Relaxed structures: amorphous SiO2/HfO2 with an oxide layer of 75% Be and 25% Dy

Each slab has the added oxide between SiO2 below and HfO2 above. Learned potentials melted, quenched and relaxed it. DFT then relaxed only its middle, for up to 12 steps.

A slab (Be6Dy2Hf24O105Si24), relaxed in r2SCAN:
161
Lattice="10.5 0 0 0 10.5 0 0 0 28" pbc="T T F"
O 7.487 4.775 5.198
O 4.785 4.361 5.307
O 6.222 2.207 5.47
O 9.976 4.324 5.631
O 2.153 3.563 5.667
O 9.567 6.902 5.663
Si 6.265 3.812 5.756
O 1.538 8.068 5.883
O 0.274 1.742 5.957
Si 8.825 5.439 5.961
O 6.051 10.086 6.03
O 8.296 1.01 6.124
O 9.984 9.557 6.052
Si 0.625 3.317 6.201
Si 3.409 4.463 6.19
O 2.889 5.972 6.212
O 4.306 8.141 6.287
Si 10.488 8.053 6.401
Si 9.77 0.587 6.545
Si 6.728 1.001 6.454
Si 2.859 7.511 6.652
Si 5.507 8.925 7.033
O 6.395 3.799 7.377
O 8.242 5.737 7.447
O 6.797 7.999 7.471
O 3.838 4.085 7.724
O 0.604 3.731 7.756
O 6.477 1.127 8.082
O 0.049 7.833 8.053
O 9.853 0.628 8.152
O 2.609 7.785 8.235
Si 7.15 6.618 8.264
Si 5.287 4.387 8.386
O 4.895 9.647 8.352
O 5.663 5.964 8.452
Si 1.301 8.276 9.035
O 1.435 9.886 9.143
Si 5.654 0.319 9.226
Si 0.247 0.431 9.447
Si 0.798 3.443 9.378
O 7.918 6.816 9.628
O 0.913 1.857 9.784
O 4.98 3.884 9.911
O 2.203 4.094 9.943
O 4.452 0.945 10.114
O 10.053 4.048 10.162
O 6.88 0.184 10.316
O 9.713 10.243 10.472
O 1.225 7.741 10.57
Si 3.569 3.97 10.786
Be 8.777 3.904 10.882
Si 7.711 6.681 11.204
O 7.858 2.676 11.378
O 6.118 6.757 11.493
Si 7.267 1.134 11.61
Si 4.317 1.24 11.726
O 8.121 5.141 11.656
O 3.745 5.357 11.699
O 8.397 8.066 11.676
O 3.538 2.679 11.775
Si 9.169 9.484 11.794
Si 1.093 7.939 12.19
O 5.827 1.406 12.312
Si 5.175 5.849 12.399
O 3.548 0.054 12.477
O 8.245 0.146 12.486
Be 7.285 3.824 12.581
O 0.034 9.091 12.559
O 0.904 6.457 12.8
O 5.853 4.458 12.867
O 2.423 8.348 13.08
Be 0.444 5.011 13.176
O 1.701 4.3 13.56
O 4.636 6.726 13.631
Si 2.832 9.849 13.782
O 7.413 2.977 13.945
O 9.622 4.813 13.894
Hf 2.744 6.011 13.98
O 1.585 0.211 14.263
O 9.076 7.535 14.274
O 4.247 1.86 14.519
Hf 5.449 3.282 14.697
Dy 2.21 2.55 14.81
O 6.656 8.27 14.821
O 10.496 2.241 14.892
Si 9.238 6.1 14.878
O 3.857 4.517 15.002
Be 8.137 8.517 14.972
O 3.755 9.452 15.076
Hf 8.872 3.206 15.271
O 7.826 5.455 15.441
Hf 5.026 7.826 15.64
O 2.984 6.819 15.712
O 10.482 6.085 15.942
Dy 10.493 0.377 16.031
O 8.642 9.575 15.979
O 8.52 1.596 16.497
O 6.01 3.579 16.606
O 2.137 1.051 16.666
O 2.074 3.725 16.77
O 5.513 0.994 16.905
O 5.332 6.199 16.97
O 9.034 4.093 17.109
Hf 3.412 5.245 17.129
O 5.442 9.052 17.139
Hf 3.746 10.365 17.205
Hf 7.187 10.243 17.262
Hf 7.141 5.311 17.357
Hf 0.018 5.86 17.886
O 2.042 6.286 18.129
O 8.534 6.541 18.119
O 0.128 1.384 18.176
Hf 1.936 2.403 18.304
O 2.882 9.011 18.34
Hf 5.536 2.416 18.354
Hf 8.959 2.492 18.398
O 3.717 1.35 18.648
O 0.151 7.888 18.576
O 7.286 1.304 18.689
O 3.909 3.957 18.691
O 7.802 9.095 18.738
Be 1.854 7.838 18.772
O 7.164 3.911 18.855
O 0.306 3.968 18.87
Be 8.941 7.941 18.863
O 2.015 2.616 20.483
O 5.517 2.612 20.481
O 9.012 2.615 20.48
O 2.019 7.865 20.487
O 5.513 7.864 20.481
O 9.014 7.863 20.483
O 2.015 5.144 20.677
O 5.515 5.141 20.675
O 9.015 5.143 20.678
O 2.014 10.393 20.679
O 5.513 10.392 20.68
O 9.014 10.39 20.677
Hf 0.264 4.031 20.965
Hf 3.764 4.029 20.963
Hf 7.264 4.029 20.964
Hf 0.264 9.28 20.968
Hf 3.763 9.278 20.969
Hf 7.262 9.279 20.965
Hf 2.014 1.366 22.067
Hf 5.514 1.366 22.068
Hf 9.013 1.367 22.065
Hf 2.016 6.615 22.069
Hf 5.515 6.616 22.065
Hf 9.015 6.616 22.068
O 0.261 2.663 22.439
O 3.765 2.661 22.439
O 7.264 2.663 22.441
O 0.263 7.911 22.443
O 3.768 7.911 22.445
O 7.262 7.912 22.44
O 0.264 0.221 22.492
O 3.762 0.22 22.494
O 7.264 0.221 22.49
O 0.266 5.47 22.492
O 3.766 5.468 22.49
O 7.265 5.47 22.489

A slab (Be6Dy2Hf24O105Si24), relaxed in r2SCAN:
161
Lattice="10.5 0 0 0 10.5 0 0 0 28" pbc="T T F"
O 8.751 1.072 5.305
O 0.899 1.515 5.421
O 9.747 3.645 5.512
O 7.981 8.925 5.582
O 6.188 0.344 5.782
O 3.649 1.097 5.837
O 9.071 6.394 5.789
Si 9.928 2.061 5.892
Si 7.746 10.481 6.022
O 7.373 4.471 6.161
Si 8.949 4.845 6.294
Si 2.13 1.106 6.42
Si 8.864 7.868 6.464
O 10.311 8.581 6.543
Si 5.07 1.144 6.635
O 5.533 2.681 6.801
O 1.906 10.106 6.997
Si 6.373 3.944 7.312
O 9.815 1.931 7.521
O 8.029 0.079 7.628
O 2.064 2.247 7.553
O 5.334 5.141 7.652
Si 0.784 9.171 7.68
O 9.45 4.824 7.851
O 8.181 7.773 7.949
O 4.922 0.519 8.135
O 1.421 7.861 8.365
Si 9.256 0.728 8.46
O 7.304 3.575 8.605
O 10.433 10.126 8.692
O 3.167 4.187 8.802
Si 4.35 5.271 8.921
Si 2.384 2.801 9.017
O 3.718 6.763 9.001
Si 8.583 4.451 9.162
Si 7.892 7.416 9.467
Si 2.334 7.385 9.634
Si 4.754 0.956 9.681
O 3.407 1.819 9.788
O 8.326 5.919 9.778
O 8.694 1.194 9.874
O 1.097 3.078 9.894
O 6.33 7.455 9.988
O 6.113 1.671 10.125
O 5.154 4.698 10.226
O 9.238 3.619 10.332
O 8.574 8.463 10.517
O 1.57 6.332 10.603
O 2.603 8.646 10.59
O 4.573 10.248 10.736
Si 7.501 1.52 10.931
Si 0.103 3.317 11.145
Si 6.198 7.034 11.545
Si 3.319 9.683 11.591
O 7.539 0.111 11.829
Si 5.431 4.86 11.794
Si 8.091 9.118 11.916
O 0.114 1.957 12.048
O 6.889 5.603 11.969
O 4.718 6.479 11.982
O 2.229 0.244 12.08
O 7.552 2.57 12.113
O 0.283 4.651 12.061
Si 1.207 5.964 12.162
O 2.45 2.865 12.428
O 6.685 8.303 12.445
Si 1.575 1.585 12.764
O 4.832 3.817 12.797
O 4.042 8.908 12.848
O 2.571 5.543 12.98
O 0.588 7.23 12.963
O 9.148 8.963 13.048
Be 3.029 4.005 13.202
Be 5.576 9.077 13.527
Hf 3.781 7.112 13.949
Dy 7.501 1.442 13.981
Si 10.249 8.209 14.021
Be 4.81 3.145 14.22
O 6.041 10.346 14.181
O 1.421 1.342 14.351
O 0.527 9.411 14.685
O 3.386 3.663 14.76
O 5 5.791 14.872
Be 0.243 0.412 15.025
O 9.356 1.272 15.025
O 5.805 2.398 15.014
O 5.197 8.265 15.002
O 9.409 7.345 15.093
O 2.461 7.163 15.294
Be 5.284 9.803 15.412
Be 4.003 4.831 15.522
Dy 2.082 2.293 16.298
O 4.567 0.044 16.545
O 0.213 3.388 16.582
O 7.489 5.685 16.723
O 7.515 0.486 16.813
O 0.557 0.675 16.758
O 7.568 3.025 16.796
Hf 5.715 6.744 16.801
O 3.835 5.375 16.928
Hf 9.28 1.96 16.985
Hf 9.057 6.999 17.008
Hf 5.87 1.838 17.051
O 4.059 2.645 17.097
O 0.478 6.167 17.102
Hf 2.362 6.941 17.26
O 7.112 8.138 17.333
O 4.311 7.917 17.722
O 1.992 8.742 17.949
O 9.516 8.721 17.996
Hf 0.424 4.485 18.347
Hf 3.91 9.799 18.317
Hf 7.668 9.78 18.332
O 2.077 3.334 18.412
Hf 7.51 4.39 18.377
Hf 0.56 10.037 18.38
Hf 3.955 4.103 18.52
O 5.861 3.149 18.685
O 9.272 3.312 18.666
O 5.764 5.752 18.712
O 5.765 0.277 18.807
O 9.264 0.638 18.802
O 9.12 5.865 18.828
O 2.357 0.544 18.854
O 2.313 5.791 18.935
O 0.521 4.63 20.508
O 4.013 4.623 20.506
O 7.514 4.624 20.503
O 0.514 9.88 20.503
O 4.015 9.875 20.501
O 7.519 9.873 20.502
O 0.516 1.908 20.694
O 4.016 1.901 20.698
O 7.518 1.9 20.697
O 4.016 7.149 20.7
O 0.518 7.156 20.697
O 7.518 7.15 20.698
Hf 2.264 0.789 20.983
Hf 5.766 0.787 20.985
Hf 9.268 0.788 20.987
Hf 2.266 6.037 20.992
Hf 5.766 6.037 20.989
Hf 9.268 6.039 20.988
Hf 0.517 3.373 22.089
Hf 4.016 3.372 22.089
Hf 7.517 3.372 22.087
Hf 0.517 8.626 22.087
Hf 4.017 8.623 22.086
Hf 7.518 8.623 22.086
O 2.264 2.224 22.513
O 5.767 2.224 22.511
O 9.268 2.224 22.515
O 2.267 4.667 22.468
O 5.765 4.665 22.461
O 9.264 4.666 22.459
O 2.267 7.477 22.516
O 5.767 7.475 22.512
O 9.268 7.475 22.514
O 2.265 9.918 22.456
O 5.766 9.916 22.458
O 9.265 9.916 22.462

A slab (Be6Dy2Hf24O105Si24), relaxed in r2SCAN:
161
Lattice="10.5 0 0 0 10.5 0 0 0 29" pbc="T T F"
O 8.5 3.417 5.335
O 6.526 1.433 5.853
Si 7.221 2.867 6.254
O 3.839 0.305 6.423
O 5.876 3.805 6.467
Si 9.366 3.855 6.724
Si 5.399 0.698 6.819
O 0.466 3.497 6.944
O 9.153 5.465 6.877
O 6.089 9.77 7.087
O 1.533 9.385 7.274
Si 2.679 0.043 7.571
O 8.234 2.994 7.606
O 3.312 3.668 7.567
O 7.688 7.738 7.665
O 1.906 1.447 7.802
Si 4.943 3.433 7.778
Si 1.785 3.06 7.869
O 5.182 1.82 8.01
Si 8.811 6.591 7.997
O 10.291 7.312 8.19
Si 6.584 8.789 8.254
Si 1.046 8.331 8.453
O 2.461 7.602 8.896
O 5.242 8.067 8.877
O 3.459 9.999 8.916
O 5.672 4.279 8.957
O 8.081 5.749 9.195
O 7.314 9.8 9.303
O 1.367 3.552 9.366
Si 3.756 8.474 9.448
O 0.505 9.265 9.667
Si 6.817 4.989 9.896
O 10.001 2.309 10.534
O 7.557 1.62 10.709
Si 1.09 2.656 10.707
Si 7.499 0.013 10.752
O 7.681 4.007 10.841
O 5.998 5.987 10.877
O 3.638 8.145 10.994
O 2.036 1.381 11.111
Si 10.328 9.297 11.119
Si 8.588 2.74 11.188
O 8.965 10.119 11.272
O 9.914 7.791 11.456
O 6.316 10.297 11.831
O 1.155 3.679 11.945
O 9.698 5.464 12.112
O 0.881 9.812 12.193
Si 2.105 0.342 12.433
Si 6.132 6.338 12.464
Si 9.202 6.919 12.565
Si 3.605 8.211 12.614
O 7.597 7.072 12.658
O 3.379 9.861 12.75
O 9.102 3.178 12.799
Si 10.446 4.247 12.821
O 5.007 7.393 12.956
Si 6.077 0.544 13.293
O 6.243 4.928 13.27
O 4.819 1.543 13.373
O 2.462 7.491 13.497
O 1.716 1.238 13.713
O 7.344 1.478 13.806
O 9.664 7.162 14.113
O 0.65 4.712 14.179
O 6.045 9.733 14.249
Hf 7.362 3.659 14.321
Be 4.443 2.538 14.425
O 9.764 0.657 14.668
O 3.205 3.334 14.929
Be 8.348 6.726 14.936
Si 0.736 1.109 15.013
Dy 1.165 6.742 14.982
Be 8.329 0.994 15.062
Be 1.63 3.82 15.184
O 8.189 5.218 15.297
O 5.701 3.067 15.445
O 7.527 7.752 15.637
Si 6.685 9.112 15.597
O 0.635 2.641 15.674
O 8.273 2.584 15.966
O 1.462 0.165 16.11
O 4.803 5.907 16.064
O 7.662 10.354 16.103
O 1.966 5.081 16.234
O 5.262 8.658 16.37
Be 9.82 2.749 16.638
Hf 4.084 4.112 16.558
Be 6.785 2.706 16.747
Si 4.934 7.178 17.038
O 10.339 6.695 17.492
O 3.937 2.156 17.63
O 9.918 1.501 17.723
O 6.547 3.972 17.711
Dy 8.162 5.483 17.693
O 6.574 1.533 17.796
O 10.041 4.009 17.761
O 3.518 7.32 17.832
Hf 1.123 0.188 18.049
O 9.993 9.439 17.953
O 6.121 6.835 18.127
Hf 8.297 0.18 18.199
Hf 1.218 5.309 18.186
O 3.05 9.97 18.22
Hf 4.885 0.345 18.304
O 3.113 4.485 18.311
O 6.571 9.613 18.303
O 1.434 1.741 19.299
Hf 10.114 7.946 19.327
O 8.405 6.888 19.376
Hf 10.007 2.79 19.474
Hf 3.241 2.864 19.483
Hf 6.584 2.894 19.495
O 1.413 6.885 19.502
Hf 2.945 8.316 19.463
Hf 6.762 8.107 19.564
O 8.309 1.568 19.689
O 4.858 1.425 19.9
O 8.306 4.102 19.87
O 1.137 4.158 19.931
O 4.817 9.048 19.943
O 1.219 9.402 19.883
O 8.42 9.353 19.943
O 4.926 4.006 20.037
O 3.076 2.906 21.611
O 6.573 2.91 21.614
O 10.079 2.914 21.61
O 3.078 8.158 21.602
O 6.578 8.162 21.607
O 10.077 8.164 21.611
O 3.079 0.185 21.805
O 6.58 0.189 21.8
O 10.079 0.19 21.797
O 3.077 5.432 21.799
O 6.579 5.437 21.801
O 10.076 5.441 21.808
Hf 1.324 4.322 22.093
Hf 4.827 4.317 22.093
Hf 8.328 4.324 22.095
Hf 1.328 9.572 22.089
Hf 4.829 9.571 22.089
Hf 8.329 9.573 22.089
Hf 3.078 1.655 23.196
Hf 6.579 1.655 23.195
Hf 10.079 1.657 23.191
Hf 3.079 6.905 23.186
Hf 6.579 6.908 23.19
Hf 10.078 6.911 23.196
O 1.327 0.507 23.618
O 4.831 0.508 23.617
O 8.329 0.507 23.617
O 1.324 2.949 23.568
O 8.33 2.949 23.565
O 4.824 2.95 23.572
O 1.33 5.76 23.619
O 4.828 5.759 23.613
O 8.326 5.761 23.624
O 1.33 8.201 23.562
O 4.827 8.2 23.561
O 8.327 8.202 23.563

A slab (Be6Dy2Hf24O105Si24), relaxed in r2SCAN:
161
Lattice="10.5 0 0 0 10.5 0 0 0 28" pbc="T T F"
O 1.021 2.878 5.483
O 8.848 3.365 5.463
O 9.662 0.844 5.614
O 3.728 3.622 5.649
O 8.934 8.699 5.611
O 1.872 5.429 5.67
O 8.555 5.945 5.693
O 6.349 4.383 5.945
O 5.6 1.878 5.951
Si 10.038 2.383 6.003
Si 2.183 3.877 6.079
Si 7.954 4.515 6.209
O 3.03 7.819 6.297
Si 8.817 10.15 6.345
Si 5.149 3.364 6.397
Si 9.135 7.288 6.412
O 4.617 9.996 6.466
O 7.244 10.468 6.462
Si 1.817 6.752 6.625
O 0.26 7.228 6.59
Si 5.798 0.552 6.842
Si 4.233 8.568 7.132
O 5.679 7.827 7.327
O 10.024 2.492 7.631
O 2.139 3.711 7.699
O 8.171 4.303 7.825
O 8.223 7.359 7.771
O 9.385 9.998 7.847
O 4.959 3.397 8.025
O 2.187 6.271 8.137
O 5.723 0.973 8.424
Si 6.803 7.678 8.496
Si 9.48 3.697 8.573
O 3.749 8.803 8.646
O 1.15 9.013 8.644
O 0.044 4.913 8.675
Si 1.66 4.864 8.732
Si 10.202 9.527 9.128
Si 5.468 2.359 9.151
O 6.085 6.446 9.332
O 6.921 8.85 9.621
Si 2.485 8.868 9.628
O 6.791 2.955 9.808
O 0.135 0.455 9.879
O 9.224 3.254 10.119
O 9.357 8.721 10.239
O 2.067 4.813 10.303
O 2.67 10.338 10.343
O 4.461 2.173 10.398
O 2.385 7.651 10.649
O 1.423 2.416 10.732
Si 1.458 0.781 10.798
Si 7.8 3.657 10.81
Si 6.137 5.84 10.805
Si 7.94 9.414 10.806
O 8.052 0.486 10.919
O 7.646 5.239 10.888
O 5.074 4.606 11.1
Be 2.216 6.292 11.196
Si 4.546 3.171 11.653
Si 1.666 3.85 11.764
Dy 9.599 1.669 11.909
O 5.927 6.838 12.032
O 0.918 0.355 12.261
O 7.795 3.084 12.311
O 3.102 3.202 12.328
O 7.639 8.899 12.333
O 2.028 5.475 12.46
O 0.369 3.573 12.689
O 5.322 2.658 13.027
Be 6.625 3.543 13.214
Si 6.055 6.421 13.617
Be 0.895 0.572 13.797
O 6.345 4.873 13.813
Si 7.269 8.912 13.914
O 9.91 1.49 14.043
Be 2.252 5.569 13.986
O 4.638 6.964 14.213
O 2.134 1.485 14.309
O 7.305 7.268 14.311
O 5.714 9.289 14.269
Hf 3.701 2.574 14.527
O 3.187 9.517 14.524
O 2.556 4.114 14.602
Si 4.361 8.483 14.812
O 8.209 9.89 14.799
Dy 0.542 3.198 15.02
O 1.934 6.591 15.014
Be 9.596 0.329 15.07
O 0.563 10.14 15.057
Hf 2.25 10.475 16.079
O 3.993 1.401 16.157
O 9.535 4.094 16.398
O 3.948 8.091 16.396
O 9.2 1.121 16.532
O 6.643 1.29 16.542
O 4.264 4.874 16.5
O 6.976 4.783 16.706
Hf 2.691 6.106 16.73
O 9.057 8.22 16.699
O 6.533 8.346 16.673
O 1.437 1.779 16.784
Hf 7.771 2.933 17.005
O 1.671 4.348 17.021
Hf 7.662 6.677 16.968
Hf 7.699 10.031 16.972
O 1.015 9.856 17.725
Be 2.135 2.992 17.811
O 0.983 6.611 17.897
Hf 4.992 1.281 18.019
Hf 10.49 4.671 18.135
Hf 5.27 4.799 18.145
Hf 10.368 8.244 18.146
Hf 5.023 8.364 18.14
Hf 10.477 1.214 18.166
O 6.206 2.977 18.349
O 6.27 6.598 18.396
O 3.711 10.063 18.409
O 6.229 10.095 18.389
O 3.584 2.892 18.517
O 8.982 6.345 18.502
O 8.926 2.88 18.588
O 3.729 6.532 18.568
O 9.012 10.022 18.589
O 0.903 2.948 18.822
O 4.822 1.232 20.235
O 10.07 1.229 20.215
O 4.82 4.73 20.234
O 10.07 4.724 20.219
O 4.823 8.226 20.233
O 10.07 8.229 20.217
O 2.294 1.228 20.422
O 7.541 1.225 20.419
O 2.296 4.724 20.424
O 7.541 4.726 20.412
O 2.297 8.229 20.424
O 7.542 8.225 20.409
Hf 3.412 2.976 20.72
Hf 8.659 2.976 20.697
Hf 3.413 6.477 20.717
Hf 8.661 6.475 20.697
Hf 3.411 9.979 20.716
Hf 8.659 9.975 20.696
Hf 0.818 1.225 21.805
Hf 6.077 1.224 21.816
Hf 0.822 4.723 21.807
Hf 6.078 4.725 21.814
Hf 0.821 8.226 21.805
Hf 6.079 8.223 21.812
O 1.969 2.973 22.241
O 4.783 2.98 22.193
O 7.226 2.977 22.23
O 10.027 2.975 22.172
O 1.968 6.476 22.234
O 4.782 6.477 22.193
O 7.226 6.475 22.228
O 10.028 6.476 22.171
O 1.967 9.976 22.238
O 4.782 9.979 22.188
O 7.225 9.97 22.23
O 10.026 9.981 22.17

A slab (Be6Dy2Hf24O105Si24), relaxed in r2SCAN:
161
Lattice="10.5 0 0 0 10.5 0 0 0 28" pbc="T T F"
O 0.058 4.29 5.292
O 0.013 8.662 5.284
O 9.067 2.102 5.401
O 8.322 10.027 5.363
O 1.52 6.485 5.535
O 8.272 7.332 5.558
O 2.578 8.879 5.624
O 6.614 1.457 5.682
O 2.605 4.09 5.657
O 8.034 4.657 5.754
Si 9.034 8.709 5.934
Si 8.101 0.973 6.037
Si 9.26 3.594 5.961
Si 1.323 4.971 6.032
Si 1.286 8.006 6.012
O 4.821 10.1 6.047
O 4.25 2.17 6.141
O 4.728 7.453 6.178
Si 5.319 1.043 6.537
O 4.949 4.838 6.48
Si 3.943 8.838 6.474
Si 3.852 3.66 6.57
Si 8.076 6.075 6.561
Si 5.199 6.271 7.184
O 6.773 6.34 7.445
O 9.481 3.463 7.578
O 9.29 6.03 7.643
O 1.049 8.034 7.625
O 9.126 8.83 7.558
O 8.233 0.871 7.66
O 1.112 4.947 7.66
O 5.707 0.946 8.128
O 3.523 3.583 8.13
O 3.565 8.89 8.053
Si 10.117 4.784 8.282
O 4.507 6.543 8.632
Si 10.39 8.672 8.561
Si 7.152 0.854 8.879
O 1.491 1.993 8.906
O 0.452 10.08 9.141
Si 3.87 7.887 9.271
Si 2.464 3.298 9.366
O 7.251 9.924 9.62
O 9.898 4.351 9.832
O 7.269 2.068 9.929
O 2.004 4.798 9.919
O 9.932 7.828 9.862
Si 0.817 0.921 9.96
O 2.585 7.423 10.085
O 4.948 8.586 10.221
O 9.875 1.637 10.366
O 7.313 7.532 10.547
Si 6.439 8.966 10.643
O 4.968 1.035 10.656
O 3.175 2.878 10.833
Si 9.697 3.147 10.943
Si 2.484 6.023 10.94
Si 6.121 2.062 11.129
Si 8.923 7.564 11.077
O 1.818 0.799 11.229
Be 4.226 4.066 11.218
Be 3.569 1.251 11.271
O 5.673 3.631 11.271
O 4.007 5.545 11.398
O 9.009 6.049 11.591
Dy 6.884 5.51 11.723
O 8.393 3.481 11.878
O 0.416 3.255 12.04
O 1.443 6.301 12.086
O 6.438 9.511 12.125
O 8.921 8.549 12.355
O 6.692 1.65 12.607
O 3.78 1.24 12.889
Be 8.018 2.352 12.955
Hf 1.941 2.223 13.092
Dy 10.436 5.217 13.095
O 6.976 6.846 13.297
Hf 5.317 10.466 13.495
Si 8.034 8.013 13.696
O 4.298 8.85 13.735
O 1.979 4.088 13.914
O 8.797 2.151 14.244
O 9.263 7.259 14.522
O 7.361 9.185 14.591
O 8.947 4.694 14.778
O 1.743 1.567 14.865
O 0.715 6.066 15.054
O 1.753 8.544 15.061
Be 0.378 7.656 15.16
Hf 3.631 7.804 15.228
Si 1.95 5.007 15.281
Si 8.544 3.249 15.395
O 3.316 5.852 15.415
O 5.405 0.386 15.482
Be 9.184 6.01 15.566
O 6.939 3.315 15.755
O 5.363 7.785 16.322
O 1.506 4.106 16.537
O 10.338 8.296 16.51
Hf 6.695 9.313 16.548
Hf 5.802 2.027 16.645
O 3.989 2.976 16.559
Hf 2.063 2.162 16.774
O 9.355 3.009 16.812
Hf 1.375 9.546 16.893
O 7.473 0.76 17.039
O 8.978 5.978 17.126
O 0.375 0.838 17.156
O 3.189 8.467 17.225
O 2.986 0.41 17.434
Be 3.986 9.814 17.711
O 7.976 8.592 17.773
O 5.425 5.624 17.908
Hf 9.065 1.195 18.08
O 5.376 9.511 18.232
Hf 9.683 7.661 18.292
Hf 4.151 4.19 18.353
Hf 9.47 4.497 18.409
Hf 4.59 7.333 18.397
O 5.678 2.607 18.546
O 2.43 2.888 18.749
O 0.802 8.969 18.736
O 0.24 6.019 18.94
O 8.317 2.765 19.066
O 3.139 5.837 19.081
O 8.399 0.124 19.706
O 0.412 0.769 19.901
O 3.507 8.412 19.928
O 0.174 3.846 20.032
O 8.461 4.996 20.114
O 5.044 4.21 20.23
O 8.633 7.827 20.17
O 5.949 7.584 20.311
Hf 1.552 2.379 20.476
Hf 6.536 2.691 20.497
Hf 1.837 9.534 20.511
Hf 6.978 9.43 20.579
O 5.841 0.77 20.652
Hf 1.444 5.641 20.733
O 0.986 7.609 20.848
O 2.864 0.929 21.003
Hf 7.115 6.113 21.259
Hf 9.535 0.615 21.422
O 8.169 2.11 21.543
O 2.48 3.835 21.482
Hf 9.324 3.923 21.639
Hf 4.323 7.75 21.714
O 7.046 4.186 21.945
O 3.027 6.163 21.94
Hf 9.708 7.893 21.88
Hf 4.334 4.423 22.045
O 0.356 9.665 22.032
Hf 4.45 0.52 22.085
O 0.132 2.303 22.064
O 10.407 5.583 22.125
O 8.358 9.571 22.087
O 3.129 9.312 22.244
O 5.642 9.331 22.205
O 5.412 6.136 22.478
O 4.781 2.47 22.559
O 8.174 6.871 22.652

A slab (Be6Dy2Hf24O105Si24), relaxed in r2SCAN:
161
Lattice="10.5 0 0 0 10.5 0 0 0 28" pbc="T T F"
O 4.976 3.59 5.406
O 7.311 4.863 5.457
O 5.118 6.359 5.466
O 6.064 8.851 5.518
O 5.819 0.955 5.607
O 8.28 0.032 5.738
O 8.697 2.614 5.712
O 0.345 1.408 5.784
O 3.318 1.573 5.884
Si 5.746 4.946 5.922
O 3.46 8.271 6.121
Si 6.719 10.214 6.143
Si 4.845 2.131 6.158
O 9.864 5.05 6.215
Si 5.002 7.804 6.195
Si 9.296 1.217 6.288
Si 8.514 4.124 6.269
Si 1.825 1.175 6.462
O 1.703 10.051 6.467
O 1.164 7.209 6.673
Si 2.095 8.552 6.948
Si 0.31 5.913 7.247
O 5.679 4.941 7.555
O 1.847 2.175 7.75
O 5.481 2.404 7.668
O 7.958 3.794 7.766
O 5.318 7.782 7.795
O 6.62 9.999 7.78
O 9.252 0.925 7.917
O 1.253 4.799 7.979
Si 6.4 3.652 8.239
O 9.771 6.56 8.272
O 2.117 8.838 8.546
Si 1.799 3.466 8.728
Si 5.643 9.071 8.729
O 8.858 8.914 8.946
O 4.357 10.012 9.047
Si 9.125 -0.001 9.216
O 3.243 3.891 9.312
Si 9.193 7.427 9.471
Si 3.018 9.455 9.775
O 6.534 3.58 9.857
O 0.002 0.199 9.98
O 1.035 2.705 9.994
O 7.804 6.908 10.131
O 7.971 0.485 10.248
O 6.241 9.064 10.224
O 2.381 0.241 10.526
O 10.302 7.282 10.638
Si 1.062 1.197 10.663
O 3.454 8.269 10.826
Si 3.416 3.978 10.928
Si 7.117 10.016 11.218
Si 6.23 4.155 11.334
O 4.782 4.824 11.255
O 3.57 2.547 11.618
O 2.248 4.808 11.629
Si 7.336 7.168 11.684
O 7.265 5.282 11.908
O 5.764 7.268 12.048
O 7.84 8.807 12.041
O 0.657 1.365 12.217
Si 10.237 7.299 12.235
Si 4.313 8.017 12.229
O 6.609 0.491 12.398
O 6.319 3.066 12.543
O 0.017 8.835 12.67
O 8.686 6.812 12.802
O 4.527 9.415 12.936
O 8.691 1.984 13.048
O 0.59 6.23 13.004
Be 3.661 2.528 13.098
Si 7.085 1.801 13.207
Be 8.054 5.373 13.239
O 3.448 7.025 13.191
Si 10.256 1.797 13.486
Hf 2.337 5.47 13.469
Be 1.236 8.983 13.643
Be 3.652 10.427 13.599
O 4.059 1.346 13.976
O 0.362 3.189 14.046
O 2.247 10.023 14.137
O 3.273 3.669 14.243
O 10.251 0.552 14.592
O 7.717 4.965 14.629
Dy 9.086 9.07 14.586
O 6.705 1.721 14.792
O 0.665 8.266 14.854
Be 3.565 2.246 15.13
O 7.514 7.607 15.39
O 1.588 5.597 15.485
Be 8.145 6.107 15.637
O 2.194 1.843 15.832
Hf 1.173 3.598 15.833
Hf 1.384 10.429 15.939
Dy 6.143 4.043 15.952
O 4.616 2.344 16.39
O 4.791 5.925 16.438
O 9.58 6.255 16.39
Hf 6.154 0.822 16.574
O 10.168 2.658 16.635
Hf 0.885 7.26 16.602
O 5.19 9.405 16.621
O 2.417 8.816 16.717
O 10.246 9.294 16.702
O 7.805 10.264 16.748
Hf 6.09 7.507 16.825
O 7.229 5.561 17.066
O 7.148 2.473 17.359
O 2.402 3.919 17.589
O 2.403 0.526 17.948
Hf 3.468 2.308 18.104
Hf 8.981 2.411 18.116
Hf 3.627 5.636 18.103
O 1.989 6.627 18.082
Hf 3.714 9.439 18.099
Hf 8.761 6.044 18.239
O 7.499 7.812 18.249
Hf 8.919 9.352 18.16
O 4.961 0.67 18.526
O 4.681 7.57 18.568
O 10.063 7.609 18.632
O 9.767 0.642 18.698
O 4.747 3.983 18.684
O 9.639 4.228 18.685
O 3.563 2.367 20.3
O 8.815 2.363 20.299
O 3.566 5.86 20.295
O 8.813 5.865 20.295
O 3.563 9.376 20.292
O 8.812 9.375 20.291
O 0.839 2.365 20.499
O 6.089 2.362 20.489
O 0.836 5.862 20.492
O 6.087 5.858 20.496
O 0.837 9.367 20.489
O 6.086 9.361 20.492
Hf 4.97 0.612 20.781
Hf 10.22 0.615 20.784
Hf 4.971 4.109 20.786
Hf 10.223 4.112 20.787
Hf 4.976 7.61 20.782
Hf 10.224 7.615 20.779
Hf 2.307 2.364 21.886
Hf 7.554 2.36 21.882
Hf 2.308 5.862 21.878
Hf 7.559 5.859 21.88
Hf 2.308 9.367 21.876
Hf 7.559 9.364 21.878
O 3.6 7.616 22.248
O 8.851 7.616 22.248
O 1.155 0.612 22.31
O 3.597 0.615 22.255
O 6.403 0.612 22.307
O 8.846 0.612 22.256
O 1.158 4.116 22.313
O 3.598 4.114 22.259
O 6.406 4.108 22.311
O 8.846 4.114 22.255
O 1.161 7.615 22.301
O 6.412 7.61 22.307
